Relaxed surfaces of ScHf2Sb (Cmcm)

Miller indices refer to the conventional cell with roughly a = 4.2 Å, b = 20.4 Å, c = 4.3 Å. A slab's termination, or an adsorbate's site, needn't be the most stable one. Unless it was free, the lattice is the bulk crystal's, which may come from another functional.

A (010) slab (4 Hf, 2 Sb and 2 Sc atoms), relaxed in RPBE:
8
Lattice="4.3033 0 0 0 4.3079 0 0 0 22.8395" pbc="T T F"
Sc 0 1.077 7.787
Sb 2.152 3.231 7.911
Hf 0 3.231 10.249
Hf 2.152 1.077 10.298
Hf 2.152 3.231 12.541
Hf 0 1.077 12.59
Sb 2.152 1.077 14.928
Sc 0 3.231 15.052

A (010) slab with O added as an adsorbate (8 Hf, 1 O, 4 Sb and 4 Sc atoms), relaxed in RPBE with the first 8 atoms held:
17
Lattice="4.3033 4.3079 0 -4.3033 4.3079 0 0 0 22.8395" pbc="T T F"
Sc 0 1.077 6.537
Sc 0 5.385 6.537
Sb -2.152 3.231 6.661
Sb 2.152 3.231 6.661
Hf 0 3.231 8.999
Hf -2.152 5.385 9.048
Hf 2.152 5.385 9.048
Hf 0 7.539 8.999
Hf 2.151 3.231 11.2
Hf 0 1.076 11.348
Hf -2.151 3.231 11.284
Hf 0 5.386 11.348
Sb 2.153 5.072 13.568
Sb -2.15 5.697 13.568
Sc -0.559 3.231 14.319
Sc 0.567 7.539 14.322
O -2.147 3.231 15.421

A (010) slab (8 Hf, 4 Sb and 4 Sc atoms), relaxed in RPBE with the first 8 atoms held:
16
Lattice="4.3033 4.3079 0 -4.3033 4.3079 0 0 0 22.8395" pbc="T T F"
Sc 0 1.077 6.537
Sc 0 5.385 6.537
Sb -2.152 3.231 6.661
Sb 2.152 3.231 6.661
Hf 0 3.231 8.999
Hf -2.152 5.385 9.048
Hf 2.152 5.385 9.048
Hf 0 7.539 8.999
Hf 0 1.077 11.337
Hf -2.152 3.231 11.289
Hf 2.152 3.231 11.284
Hf 0 5.385 11.337
Sb -2.152 5.384 13.675
Sb 2.151 5.386 13.675
Sc -0.002 3.231 13.799
Sc 0.001 7.539 13.8
